Relaxed surfaces of TiZr5N6 (P63/mcm)

Miller indices refer to the conventional cell with roughly a = 5.5 Å, c = 10.7 Å. A slab's termination, or an adsorbate's site, needn't be the most stable one. Unless it was free, the lattice is the bulk crystal's, which may come from another functional.

A (11-20) slab (48 N, 8 Ti and 40 Zr atoms), relaxed in r2SCAN:
96
Lattice="9.5223 0 0 0 10.6871 0 0 0 26.9176" pbc="T T F"
Zr 1.594 2.672 7.724
Zr 4.761 2.672 7.747
Zr 7.928 2.672 7.724
N 0 1.248 8.383
N 0 4.095 8.383
N 3.229 1.245 8.458
N 6.293 1.245 8.458
N 3.229 4.098 8.458
N 6.293 4.098 8.458
Zr 1.613 0.071 9.403
Zr 7.909 0.071 9.403
Zr 1.613 5.273 9.403
Zr 7.909 5.273 9.403
Ti 4.761 0.158 9.503
Ti 4.761 5.186 9.503
N 3.224 6.546 10.206
N 6.298 6.546 10.206
N 3.224 9.485 10.206
N 6.298 9.485 10.206
Zr 0 2.672 10.31
Zr 3.171 2.672 10.311
Zr 6.351 2.672 10.311
N 0 6.567 10.279
N 0 9.464 10.279
Zr 4.761 8.015 10.99
Zr 1.589 8.015 11.059
Zr 7.933 8.015 11.059
N 1.548 1.234 11.192
N 7.975 1.234 11.192
N 4.761 1.262 11.173
N 1.548 4.11 11.192
N 4.761 4.081 11.173
N 7.975 4.11 11.192
Ti 0 5.394 12.083
Zr 3.176 5.371 12.126
Zr 6.346 5.371 12.126
Ti 0 10.637 12.083
Zr 3.176 10.659 12.126
Zr 6.346 10.659 12.126
N 1.544 6.619 12.941
N 7.978 6.619 12.941
N 1.544 9.412 12.941
N 7.978 9.412 12.941
Zr 1.576 2.672 13.046
Zr 7.946 2.672 13.046
N 4.761 6.617 13.015
N 4.761 9.413 13.015
Zr 4.761 2.672 13.06
N 0 1.274 13.903
N 0 4.07 13.903
Zr 0 8.015 13.858
Zr 3.185 8.015 13.872
Zr 6.338 8.015 13.872
N 3.217 1.275 13.976
N 6.305 1.275 13.976
N 3.217 4.069 13.976
N 6.305 4.069 13.976
Zr 1.585 0.028 14.792
Zr 7.938 0.028 14.792
Ti 4.761 0.05 14.835
Zr 1.585 5.316 14.792
Ti 4.761 5.294 14.835
Zr 7.938 5.316 14.792
N 0 6.606 15.745
N 3.214 6.578 15.725
N 6.309 6.578 15.725
N 0 9.425 15.745
N 3.214 9.453 15.725
N 6.309 9.453 15.725
Zr 0 2.672 15.928
Zr 3.172 2.672 15.859
Zr 6.35 2.672 15.859
N 4.761 1.223 16.639
N 4.761 4.12 16.639
Zr 1.59 8.015 16.607
Zr 4.761 8.015 16.608
Zr 7.932 8.015 16.607
N 1.537 1.202 16.712
N 7.985 1.202 16.712
N 1.537 4.141 16.712
N 7.985 4.141 16.712
Ti 0 5.502 17.414
Ti 0 10.529 17.414
Zr 3.148 5.414 17.514
Zr 6.374 5.414 17.514
Zr 3.148 10.616 17.514
Zr 6.374 10.616 17.514
N 1.532 6.589 18.46
N 4.761 6.592 18.534
N 7.99 6.589 18.46
N 1.532 9.442 18.46
N 4.761 9.439 18.534
N 7.99 9.442 18.46
Zr 0 8.015 19.17
Zr 3.167 8.015 19.194
Zr 6.355 8.015 19.194

A (21-30) slab (72 N, 12 Ti and 60 Zr atoms), relaxed in r2SCAN:
144
Lattice="10.6871 0 0 0 14.5456 0 0 0 27.5853" pbc="T T F"
Zr 2.672 0.845 7.751
N 1.155 2.262 8.268
N 4.189 2.262 8.268
Zr 2.672 12.234 8.302
N 1.259 13.938 8.741
N 4.084 13.938 8.741
Zr 0.008 4.019 8.832
Zr 5.336 4.019 8.832
Zr 2.672 9.065 8.876
N 1.253 10.78 9.222
N 4.091 10.78 9.222
N 6.548 5.73 9.449
N 9.482 5.73 9.449
Ti 0.171 1.029 9.51
Ti 5.173 1.029 9.51
Zr 2.672 6.02 9.492
N 6.526 2.712 9.899
N 9.505 2.712 9.899
Zr 2.672 2.808 9.893
Zr 8.015 7.225 9.858
N 1.247 7.647 9.876
N 4.097 7.647 9.876
Zr 0.064 12.529 9.969
Zr 5.279 12.529 9.969
Zr 8.015 4.403 10.524
N 1.241 4.548 10.497
N 4.103 4.548 10.497
Zr 0.05 9.401 10.469
Zr 5.293 9.401 10.469
N 6.557 14.23 10.454
N 9.474 14.23 10.454
Zr 2.672 14.23 10.564
Ti 0.049 6.313 10.939
Ti 5.295 6.313 10.939
Zr 8.015 1.339 10.981
N 1.269 1.396 11.123
N 4.074 1.396 11.123
Zr 2.672 11.11 11.125
N 6.549 11.148 11.131
N 9.482 11.148 11.131
N 6.599 7.898 11.572
N 9.431 7.898 11.572
Zr 8.015 12.82 11.593
N 1.234 12.793 11.721
N 4.109 12.793 11.721
Zr 5.351 3.149 11.781
Zr 10.68 3.149 11.781
Zr 2.672 7.978 11.752
Zr 8.015 9.709 12.098
N 6.597 4.841 12.31
N 9.433 4.841 12.31
Zr 2.672 4.853 12.339
N 1.218 9.745 12.261
N 4.125 9.745 12.261
Zr 5.371 0.019 12.354
Zr 10.66 0.019 12.354
Zr 8.015 6.524 12.827
N 6.607 1.728 12.947
N 9.424 1.728 12.947
N 1.255 6.584 12.876
N 4.089 6.584 12.876
Ti 5.391 11.402 12.896
Ti 10.64 11.402 12.896
Zr 2.672 1.744 12.965
Zr 5.377 8.282 13.45
Zr 10.653 8.282 13.45
N 6.617 13.106 13.439
N 9.414 13.106 13.439
Zr 8.015 3.407 13.515
Zr 2.672 13.163 13.514
N 1.274 3.443 13.605
N 4.07 3.443 13.605
N 6.617 10.064 13.981
N 9.413 10.064 13.981
Zr 8.015 0.343 14.071
N 1.273 0.4 14.146
N 4.071 0.4 14.146
Zr 0.034 5.224 14.136
Zr 5.31 5.224 14.136
Zr 2.672 10.1 14.07
N 1.263 11.778 14.638
N 4.08 11.778 14.638
Zr 8.015 11.762 14.62
Ti 0.047 2.105 14.689
Ti 5.296 2.105 14.689
N 6.598 6.922 14.709
N 9.432 6.922 14.709
Zr 2.672 6.983 14.758
Zr 8.015 8.654 15.247
Zr 0.027 13.488 15.232
Zr 5.316 13.488 15.232
N 6.562 3.761 15.324
N 9.469 3.761 15.324
N 1.254 8.665 15.276
N 4.09 8.665 15.276
Zr 2.672 3.797 15.487
Zr 8.015 5.529 15.833
Zr 0.008 10.357 15.804
Zr 5.336 10.357 15.804
N 6.578 0.714 15.864
N 9.453 0.714 15.864
Zr 2.672 0.687 15.992
N 1.256 5.609 16.013
N 4.088 5.609 16.013
N 1.205 2.358 16.454
N 4.138 2.358 16.454
Zr 8.015 2.396 16.46
N 6.613 12.111 16.463
N 9.418 12.111 16.463
Ti 5.392 7.194 16.646
Ti 10.638 7.194 16.646
Zr 2.672 12.167 16.604
Zr 8.015 13.822 17.021
Zr 5.394 4.105 17.117
Zr 10.637 4.105 17.117
N 6.585 8.958 17.088
N 9.446 8.958 17.088
Zr 2.672 9.104 17.061
N 1.213 13.822 17.132
N 4.13 13.822 17.132
Zr 5.408 0.978 17.617
Zr 10.623 0.978 17.617
N 6.59 5.859 17.71
N 9.44 5.859 17.71
Zr 2.672 6.281 17.727
Zr 8.015 10.699 17.693
N 1.182 10.795 17.686
N 4.161 10.795 17.686
Zr 8.015 7.486 18.093
N 1.205 7.777 18.137
N 4.139 7.777 18.137
Ti 5.514 12.478 18.075
Ti 10.516 12.478 18.075
N 6.597 2.726 18.364
N 9.434 2.726 18.364
Zr 8.015 4.441 18.709
Zr 5.351 9.488 18.753
Zr 10.679 9.488 18.753
N 6.603 14.114 18.845
N 9.428 14.114 18.845
Zr 8.015 1.273 19.284
N 6.498 11.245 19.317
N 9.532 11.245 19.317
Zr 8.015 12.662 19.834

A (11-21) slab (48 N, 8 Ti and 40 Zr atoms), relaxed in r2SCAN with the first 40 atoms held:
96
Lattice="9.5223 0 0 4.7612 11.035 0 0 0 26.6037" pbc="T T F"
N 9.522 5.455 11.187
Ti 4.761 9.665 11.274
Zr 7.935 9.665 11.274
Zr 11.109 9.665 11.274
N 1.545 2.823 11.432
N 4.761 2.841 11.362
N 7.977 2.823 11.432
N 6.306 8.239 11.829
N 12.738 8.239 11.829
N 9.522 8.221 11.899
Zr 4.761 6.623 12.378
Zr 7.94 6.621 12.386
Zr 11.104 6.621 12.386
Zr 3.174 3.806 12.605
Zr 6.348 3.806 12.605
Ti 9.522 3.806 12.605
Zr 1.582 0.991 12.824
Zr 4.761 0.988 12.833
Zr 7.94 0.991 12.824
N 4.761 10.425 13.312
N 7.977 10.407 13.382
N 11.068 10.407 13.382
N 4.761 4.77 13.849
N 7.977 4.788 13.779
N 11.068 4.788 13.779
Zr 6.348 8.981 13.937
Ti 9.522 8.981 13.937
Zr 12.696 8.981 13.937
N 9.522 2.157 14.024
N 3.216 2.139 14.094
N 6.306 2.139 14.094
N 7.977 7.554 14.491
N 11.068 7.554 14.491
N 4.761 7.536 14.561
Zr 3.179 5.936 15.049
Zr 6.343 5.936 15.049
Zr 9.522 5.938 15.04
Zr 1.587 3.121 15.268
Ti 4.761 3.121 15.268
Zr 7.935 3.121 15.268
Zr 1.59 2.299 7.69
Zr 4.761 2.308 7.717
Zr 7.932 2.299 7.69
N 3.228 0.744 8.033
N 6.294 0.744 8.033
N 9.522 0.755 7.967
N 3.199 3.496 8.727
N 6.324 3.496 8.727
N 9.522 3.489 8.68
Zr 6.379 10.406 8.679
Zr 12.665 10.406 8.679
N 4.761 6.212 8.803
Ti 9.522 10.445 8.782
N 7.972 8.934 9.109
N 11.073 8.934 9.109
N 4.761 9 9.255
Ti 4.761 4.649 9.743
Zr 3.224 7.363 9.722
Zr 6.298 7.363 9.722
Zr 9.522 7.46 9.768
Zr 7.936 4.48 9.891
Zr 11.109 4.48 9.891
Zr 3.182 1.698 10.198
Zr 6.34 1.698 10.198
Zr 9.522 1.676 10.198
N 1.548 0.059 10.695
N 4.761 0.095 10.666
N 7.975 0.059 10.695
N 3.207 5.493 11.118
N 6.315 5.493 11.118
Zr 3.192 0.305 15.574
Zr 6.331 0.305 15.574
Zr 9.522 0.278 15.642
N 9.522 9.711 15.982
N 6.304 9.687 16.061
N 12.74 9.687 16.061
Ti 4.761 8.203 16.436
N 3.211 4.119 16.476
N 6.311 4.119 16.476
N 9.522 4.17 16.499
Zr 7.916 8.244 16.528
Zr 11.128 8.244 16.528
N 4.761 1.499 16.703
N 1.616 1.486 16.775
N 7.907 1.486 16.775
N 3.218 6.9 17.214
N 6.304 6.9 17.214
N 9.522 6.876 17.298
Zr 4.761 5.386 17.535
Zr 7.917 5.307 17.655
Zr 11.127 5.307 17.655
Zr 3.08 2.536 17.918
Zr 6.442 2.536 17.918
Ti 9.522 2.773 17.906
N 8.01 3.533 18.823
N 11.035 3.533 18.823

A (11-22) slab (60 N, 10 Ti and 50 Zr atoms), relaxed in r2SCAN:
120
Lattice="9.5223 0 0 0 12.0183 0 0 0 27.6307" pbc="T T F"
N 0 2.518 7.715
N 3.268 2.559 7.794
N 6.254 2.559 7.794
Zr 0 0.671 8.631
Zr 3.173 0.657 8.619
Zr 6.349 0.657 8.619
N 4.761 11.07 8.596
Zr 1.606 3.426 8.704
Zr 7.916 3.426 8.704
N 1.544 11.034 8.682
N 7.979 11.034 8.682
Ti 4.761 3.264 8.775
Zr 3.147 9.524 9.008
Zr 6.376 9.524 9.008
N 1.545 8.016 9.116
N 4.761 7.96 9.13
N 7.977 8.016 9.116
Ti 0 9.567 9.129
Zr 3.179 6.34 9.403
Zr 6.344 6.34 9.403
Zr 0 6.391 9.395
N 4.761 1.531 9.956
N 1.541 1.566 9.982
N 7.981 1.566 9.982
N 0 4.181 10.306
N 3.19 4.23 10.253
N 6.333 4.23 10.253
Zr 1.588 11.468 11.009
Zr 4.761 11.458 11.01
Zr 7.935 11.468 11.009
N 3.216 9.75 11.123
N 6.306 9.75 11.123
N 0 9.794 11.118
Ti 0 2.354 11.304
Zr 3.161 2.293 11.351
Zr 6.361 2.293 11.351
Zr 1.59 8.221 11.396
Ti 4.761 8.182 11.351
Zr 7.933 8.221 11.396
N 3.215 6.717 11.593
N 6.307 6.717 11.593
Zr 1.583 5.022 11.745
Zr 4.761 5.02 11.739
Zr 7.94 5.022 11.745
N 0 6.684 11.658
N 0 0.302 12.411
N 3.216 0.274 12.466
N 6.307 0.274 12.466
N 1.543 2.944 12.734
N 7.979 2.944 12.734
N 4.761 2.91 12.801
Zr 0 10.184 13.426
Zr 3.185 10.188 13.411
Zr 6.337 10.188 13.411
N 4.761 8.534 13.531
N 1.545 8.5 13.608
N 7.977 8.5 13.608
Zr 1.582 0.979 13.815
Ti 4.761 0.979 13.815
Zr 7.94 0.979 13.815
Ti 0 6.988 13.815
Zr 3.18 6.988 13.815
Zr 6.342 6.988 13.815
N 1.545 5.477 14.023
N 7.977 5.477 14.023
N 4.761 5.443 14.1
Zr 0 3.793 14.204
Zr 3.185 3.789 14.22
Zr 6.337 3.789 14.22
N 4.761 11.067 14.83
N 1.543 11.033 14.897
N 7.979 11.033 14.897
N 0 1.656 15.22
N 3.216 1.685 15.164
N 6.307 1.685 15.164
Zr 1.583 8.955 15.886
Zr 4.761 8.957 15.892
Zr 7.94 8.955 15.886
N 0 7.293 15.973
N 3.215 7.26 16.037
N 6.307 7.26 16.037
Zr 1.59 5.756 16.234
Zr 7.933 5.756 16.234
Ti 4.761 5.795 16.28
Ti 0 11.623 16.326
Zr 3.161 11.684 16.28
Zr 6.361 11.684 16.28
N 0 4.183 16.512
N 3.216 4.227 16.508
N 6.306 4.227 16.508
Zr 1.588 2.509 16.621
Zr 4.761 2.519 16.621
Zr 7.935 2.509 16.621
N 0 9.796 17.325
N 3.19 9.747 17.378
N 6.333 9.747 17.378
N 1.541 0.393 17.649
N 7.981 0.393 17.649
N 4.761 0.428 17.674
Zr 0 7.586 18.235
Zr 3.179 7.636 18.228
Zr 6.344 7.636 18.228
Ti 0 4.41 18.501
N 1.545 5.961 18.515
N 4.761 6.017 18.501
N 7.977 5.961 18.515
Zr 3.147 4.453 18.623
Zr 6.376 4.453 18.623
N 1.544 2.943 18.949
N 7.979 2.943 18.949
Zr 1.606 10.551 18.926
Zr 7.916 10.551 18.926
Ti 4.761 10.713 18.856
Zr 0 1.288 19
Zr 3.173 1.301 19.012
Zr 6.349 1.301 19.012
N 4.761 2.907 19.034
N 3.268 11.418 19.837
N 6.254 11.418 19.837
N 0 11.459 19.916
